Relaxed structures from a DFT study of these cases:
- the reaction O-H* + Ru(tmm)(CO)3 → O-Ru(CO)3(tmm·H)* (Ru(tmm)(CO)3 = tricarbonyl(trimethylenemethane)ruthenium) at a full inhibitor layer of (dimethylamino)trimethylsilane (bound by SiMe3(NMe2) + H* → SiC3H9* + C2H7N; 0.7 per nm²) on methylated amorphous SiO2 (a model of SiOCH), with 2.8 Si-CH3 and 1.4 OH per nm²
- the reaction Ru(tmm)(CO)3 → Ru(tmm)(CO)2* + CO (Ru(tmm)(CO)3 = tricarbonyl(trimethylenemethane)ruthenium) at a full inhibitor layer of (dimethylamino)trimethylsilane (bound by SiMe3(NMe2) + H* → SiC3H9* + C2H7N; 0.7 per nm²) on methylated amorphous SiO2 (a model of SiOCH), with 2.8 Si-CH3 and 1.4 OH per nm²
- tricarbonyl(trimethylenemethane)ruthenium adsorbed on a full inhibitor layer of (dimethylamino)trimethylsilane (bound by SiMe3(NMe2) + H* → SiC3H9* + C2H7N; 0.7 per nm²) on methylated amorphous SiO2 (a model of SiOCH), with 2.8 Si-CH3 and 1.4 OH per nm²

They can include metastable forms and reference structures, such as a clean host or a free molecule. Learned potentials proposed many of the starting structures, and made any amorphous part.

A slab (C13H34O58RuSi30), relaxed in r2SCAN+rVV10 with the first 34 atoms held:
136
Lattice="12.0481 0 0 -0.1842 12.0409 0 0 0 30" pbc="T T F"
H 6.495 8.504 6
H 1.397 2.37 6.221
H 5.891 4.253 6.189
H 11.44 11.547 6.235
O 0.269 11.591 6.618
O 0.771 2.226 6.933
O 8.161 3.645 7.092
H 10.633 4.226 7.212
Si 6.606 3.958 7.436
Si 6.571 8.685 7.449
Si 0.771 0.764 7.654
O 7.192 10.182 7.744
H 2.94 4.14 7.884
Si 9.444 3.98 8.027
O 5.941 2.668 8.148
O 7.549 7.546 8.092
O 5.076 8.57 8.086
O 2.237 0.405 8.21
O 6.488 5.182 8.481
O 9.145 0.083 8.704
O 11.695 0.874 8.784
O 9.067 5.368 8.81
O 3.884 10.753 8.875
O 9.703 2.679 8.951
Si 7.654 6.183 8.968
Si 7.948 10.878 9.001
Si 3.326 0.06 9.346
Si 10.2 1.178 9.301
Si 4.285 9.267 9.312
O 8.806 9.659 9.647
O 2.968 8.441 9.835
O 6.863 11.426 10.101
O 5.329 9.28 10.562
O 2.308 11.819 10.685
Si 3.018 4.298 9.331
O 3.021 5.894 9.468
O 4.472 1.162 9.661
Si 5.366 2.513 9.665
O 4.386 3.744 9.99
O 1.806 3.598 10.149
O 7.318 6.458 10.518
Si 2.846 7.023 10.579
O 6.547 2.618 10.786
O 10.329 1.092 10.906
Si 9.204 9.493 11.215
O 1.399 6.786 11.277
O 11.735 3.261 11.54
O 10.668 10.071 11.497
O 4.129 7.037 11.587
Si 1.307 3.317 11.667
O 9.035 7.975 11.716
Si 7.085 11.469 11.712
Si 10.467 2.344 11.927
O 9.039 3.159 11.856
Si 7.698 7.086 11.95
Si 4.983 8.393 11.915
Si 7.579 2.415 12.02
Si 2.023 0.297 12.141
O 7.928 0.845 12.072
O 8.158 10.345 12.094
O 1.98 1.93 12.212
O 0.34 11.83 12.383
O 6.422 7.95 12.507
O 1.696 4.579 12.638
Si 1.155 6.122 12.747
O 5.845 11.262 12.732
Si 11.405 10.64 12.82
O 4.024 9.249 12.893
O 8.036 5.966 13.036
O 0.198 9.365 13.346
O 2.79 11.628 13.255
O 10.748 1.859 13.43
O 11.702 6.11 13.369
O 7.04 2.78 13.5
O 1.921 7.197 13.713
H 9.214 3.885 13.825
O 10.359 11.303 13.887
Si 3.367 10.279 13.953
Si 1.111 8.48 14.351
H 7.164 9.149 14.406
Si 5.991 11.244 14.39
Si 10.293 0.761 14.529
Si 8.49 5.795 14.595
O 9.09 4.275 14.699
H 8.312 10.438 14.722
O 2.257 9.508 14.842
O 6.217 0.726 14.883
O 8.744 1.095 14.867
Si 7.322 1.915 14.89
C 7.306 10.09 14.94
Si 11.315 6.455 14.956
O 9.728 6.797 14.971
O 4.554 10.693 14.986
H 6.177 5.653 15.401
O 0.084 7.819 15.408
C 7.081 6.178 15.709
H 6.88 7.25 15.655
O 11.182 0.917 15.846
H 11.413 4.129 15.758
H 7.217 9.892 16.007
H 0.877 5.003 16.068
C 11.835 5.085 16.066
H 6.12 3.524 16.237
C 6.988 2.887 16.406
H 7.825 3.496 16.733
H 7.293 5.932 16.75
O 3.685 1.925 16.969
C 3.935 0.806 17.074
H 11.522 5.29 17.093
H 11.191 10.135 17.105
H 9.482 10.575 17.094
H 6.717 2.191 17.201
Ru 4.271 11.056 17.383
Si 11.07 0.532 17.464
C 2.59 10.225 17.49
H 7.183 11.231 17.512
H 6.142 8.885 17.606
C 10.442 10.77 17.581
H 1.468 0.385 17.762
H 8.763 1.357 17.827
O 1.606 9.696 17.77
H 0.878 2.004 18.128
H 9.943 2.647 18.074
C 6.354 11.542 18.135
C 0.656 0.939 18.231
C 9.746 1.585 18.238
C 5.383 9.305 18.258
H 6.629 0.489 18.57
H 10.352 10.449 18.622
H 4.754 8.587 18.768
C 5.614 10.571 18.869
H 0.659 0.693 19.296
H 9.701 1.414 19.317
C 4.445 11.129 19.509
H 4.697 0.088 19.921
H 3.77 10.46 20.03
